Relaxed surfaces of GdBi5Ge6Te15 (P31m)

Miller indices refer to the conventional cell with roughly a = 7.4 Å, c = 17.4 Å. A slab's termination, or an adsorbate's site, needn't be the most stable one. Unless it was free, the lattice is the bulk crystal's, which may come from another functional.

A (0001) slab (5 Bi, 1 Gd, 6 Ge and 15 Te atoms, net moment 7 μB), relaxed in r2SCAN+rVV10 with the first 9 atoms held:
27
Lattice="7.4568 0 0 -3.7284 6.4578 0 0 0 29.797" pbc="T T F"
Ge 4.906 0 13.199
Ge 1.275 2.209 13.199
Ge -2.453 4.249 13.199
Te 0 0 14.913
Te 3.728 2.153 14.905
Te 0 4.305 14.905
Ge 2.413 0 16.576
Ge -1.207 2.09 16.576
Ge 2.522 4.368 16.576
Te 4.969 0 7.685
Te 1.244 2.154 7.685
Te -2.484 4.303 7.685
Bi 0 0 9.402
Bi 3.728 2.153 9.446
Bi 0 4.305 9.446
Te 2.484 0 11.548
Te -1.242 2.151 11.548
Te 2.486 4.306 11.548
Te 5.014 0 18.256
Te 1.221 2.115 18.256
Te -2.507 4.342 18.256
Gd 0 0 20.203
Bi 3.728 2.153 20.466
Bi 0 4.305 20.466
Te 2.462 0 22.107
Te -1.231 2.132 22.107
Te 2.498 4.326 22.107

A (10-10) slab (10 Bi, 2 Gd, 12 Ge and 30 Te atoms, net moment 14 μB), relaxed in r2SCAN+rVV10 with the first 18 atoms held:
54
Lattice="7.4568 0 0 0 17.5074 0 0 0 26.2552" pbc="T T F"
Ge 2.522 1.672 11.989
Te 4.952 3.363 12.018
Te 2.504 7.203 12.02
Te 4.97 10.294 12.049
Te 0 0.001 12.051
Bi 0 5.547 12.051
Bi 0 12.054 12.051
Te 2.486 14.171 12.051
Ge 5.004 15.803 12.107
Ge 1.275 15.803 14.148
Te 3.728 0.001 14.204
Te 1.224 3.363 14.237
Bi 3.728 5.547 14.204
Te 6.232 7.203 14.235
Te 1.242 10.294 14.206
Bi 3.728 12.054 14.204
Te 6.214 14.171 14.204
Ge 6.25 1.672 14.266
Te 4.821 10.408 7.603
Te 0.015 0.002 7.654
Te 4.996 3.343 7.668
Te 2.709 7.144 7.665
Te 2.485 14.177 7.679
Bi 7.194 12.013 7.817
Ge 2.66 1.81 7.934
Bi 0.385 5.55 7.858
Ge 4.795 15.706 7.905
Ge 6.184 1.61 9.467
Ge 1.214 15.873 9.468
Bi 3.615 12.042 9.73
Te 6.199 14.109 9.724
Te 3.731 0.002 9.786
Te 1.309 3.398 9.796
Gd 3.805 5.298 9.775
Te 6.305 7.156 9.769
Te 1.14 10.322 9.761
Te 0.003 0.002 16.469
Te 5.038 3.398 16.459
Gd 0.077 5.298 16.48
Te 2.576 7.156 16.487
Te 4.868 10.322 16.495
Bi 7.344 12.042 16.525
Te 2.47 14.109 16.531
Ge 2.455 1.61 16.788
Ge 4.942 15.873 16.787
Ge 6.388 1.81 18.321
Ge 1.067 15.706 18.35
Bi 4.114 5.55 18.397
Bi 3.466 12.013 18.438
Te 3.743 0.002 18.601
Te 1.267 3.343 18.587
Te 6.437 7.144 18.59
Te 6.213 14.177 18.577
Te 1.092 10.408 18.652

A (2-1-13) slab (20 Bi, 4 Gd, 24 Ge and 60 Te atoms, net moment 28 μB), relaxed in r2SCAN+rVV10 with the first 27 atoms held:
108
Lattice="12.9155 0 0 6.4578 20.7754 0 0 0 28.0435" pbc="T T F"
Te 4.336 0.708 13.929
Te 8.579 0.708 13.929
Te 12.916 0.737 13.884
Te 10.796 16.929 13.925
Te 15.035 16.929 13.925
Gd 12.916 19.217 13.935
Ge 12.916 14.863 14.017
Te 6.458 16.898 13.974
Ge 8.548 14.805 14.109
Ge 17.283 14.805 14.109
Bi 8.61 19.428 14.07
Bi 17.221 19.428 14.07
Te 10.763 12.747 14.226
Te 15.068 12.747 14.226
Te 6.458 12.754 14.231
Ge 12.916 10.675 14.3
Bi 4.305 6.143 14.431
Bi 8.61 6.143 14.431
Bi 12.916 6.112 14.411
Ge 4.249 10.623 14.382
Ge 8.666 10.623 14.382
Te 2.151 3.991 14.53
Te 6.458 3.99 14.533
Te 10.765 3.991 14.53
Te 6.458 8.597 14.523
Te 10.763 8.596 14.524
Te 15.068 8.596 14.524
Te 12.915 0.194 7.668
Te 6.462 16.827 7.98
Ge 8.257 18.968 8.032
Ge 17.583 18.964 8.032
Te 6.457 12.634 8.119
Te 10.823 16.765 8.051
Te 15.012 16.765 8.054
Te 6.457 8.048 8.222
Te 10.763 8.021 8.227
Te 15.067 8.017 8.231
Te 10.767 12.628 8.204
Te 15.065 12.627 8.197
Bi 12.916 10.112 8.335
Bi 4.357 10.329 8.34
Bi 8.559 10.332 8.342
Ge 8.946 14.786 8.35
Ge 12.919 14.926 8.347
Ge 16.887 14.783 8.35
Te 2.121 2.846 10.607
Gd 12.918 0.71 10.718
Te 6.461 2.945 10.71
Te 10.81 2.864 10.651
Ge 6.457 16.952 10.833
Ge 10.894 17.099 10.792
Ge 14.94 17.112 10.791
Te 8.57 19.001 10.781
Te 12.914 19.017 10.803
Te 17.262 19.002 10.782
Ge 6.457 12.787 10.855
Bi 4.285 1.008 10.959
Bi 8.644 1.016 10.963
Ge 10.759 12.678 11.006
Ge 15.062 12.678 11.001
Te 8.571 14.767 11.119
Te 12.919 14.758 11.096
Te 17.262 14.77 11.116
Bi 6.454 8.002 11.176
Bi 10.736 7.983 11.181
Bi 15.096 7.977 11.185
Te 4.293 10.541 11.24
Te 8.631 10.542 11.24
Te 12.918 10.556 11.249
Te 4.314 5.89 11.353
Te 8.604 5.893 11.352
Te 12.917 5.898 11.36
Ge 6.464 12.593 16.982
Te 12.916 14.913 17.001
Bi 10.826 17.409 17.032
Bi 15.008 17.416 17.036
Te 8.62 19.48 17.044
Te 12.915 19.549 17.043
Te 17.217 19.489 17.048
Ge 10.743 12.659 17.132
Ge 15.094 12.661 17.129
Te 8.598 14.992 17.094
Te 17.232 14.998 17.096
Gd 6.457 17.285 17.106
Te 4.316 10.769 17.151
Te 8.598 10.767 17.158
Te 12.92 10.784 17.197
Ge 10.765 8.337 17.284
Ge 15.072 8.345 17.284
Ge 6.465 8.363 17.263
Bi 2.153 3.818 17.509
Bi 10.767 3.821 17.508
Bi 6.457 3.85 17.513
Te 4.301 6.567 17.587
Te 8.622 6.567 17.584
Te 12.916 6.576 17.598
Te 4.319 1.9 17.837
Te 8.598 1.9 17.827
Te 12.917 1.887 17.854
Gd 12.916 14.851 19.938
Ge 12.92 11.094 19.975
Bi 8.667 15.324 20.011
Bi 17.163 15.329 20.011
Te 10.774 12.701 20.204
Te 15.061 12.705 20.206
Te 10.816 17.2 20.213
Te 15.013 17.204 20.214
Te 6.46 17.355 20.213

A (10-12) slab (10 Bi, 2 Gd, 12 Ge and 30 Te atoms, net moment 14 μB), relaxed in r2SCAN+rVV10 with the first 26 atoms held:
54
Lattice="7.4568 0 0 0 21.7559 0 0 0 29.1118" pbc="T T F"
Bi 3.728 5.837 12.179
Te 5.01 16.795 12.238
Ge 5.004 10.194 12.649
Te 6.232 21.145 12.811
Te 4.97 3.173 12.887
Ge 6.25 14.193 12.916
Gd 0 18.35 13.386
Te 6.213 7.57 13.458
Te 0 11.534 13.707
Bi 0 4.589 13.933
Te 1.224 15.537 13.944
Ge 1.178 8.883 14.426
Te 2.45 19.885 14.518
Te 1.242 1.893 14.622
Ge 2.522 12.841 14.749
Te 2.486 6.292 15.19
Bi 3.728 17.274 15.267
Te 3.728 10.263 15.444
Bi 3.728 3.311 15.666
Te 4.952 14.219 15.73
Ge 5.004 7.572 16.204
Te 6.232 18.626 16.225
Te 4.973 0.616 16.353
Ge 6.142 11.601 16.431
Te 6.214 5.014 16.922
Bi 0 15.996 16.999
Te 1.029 7.275 7.671
Bi 3.425 8.395 8.769
Te 4.836 5.861 9.343
Ge 6.436 16.681 9.848
Te 6.136 10.188 10.1
Te 7.324 14.092 10.253
Bi 7.307 7.32 10.367
Te 1.212 18.005 10.53
Te 1.205 4.522 11.197
Ge 1.004 11.37 11.151
Ge 2.074 15.438 11.307
Te 2.51 8.849 11.535
Bi 4.007 19.705 11.995
Te 3.743 12.761 12.235
Te 7.445 9.046 16.92
Bi 7.222 2.103 17.19
Te 1.276 12.973 17.598
Ge 1.65 6.354 17.862
Ge 2.789 10.463 18.029
Te 2.554 17.269 17.966
Te 2.539 3.824 18.607
Gd 3.808 14.43 18.704
Te 3.875 7.709 18.861
Te 5.097 11.636 19.024
Ge 4.767 5.142 19.322
Te 6.339 15.97 19.742
Bi 0.396 13.505 20.393
Te 2.735 14.617 21.489
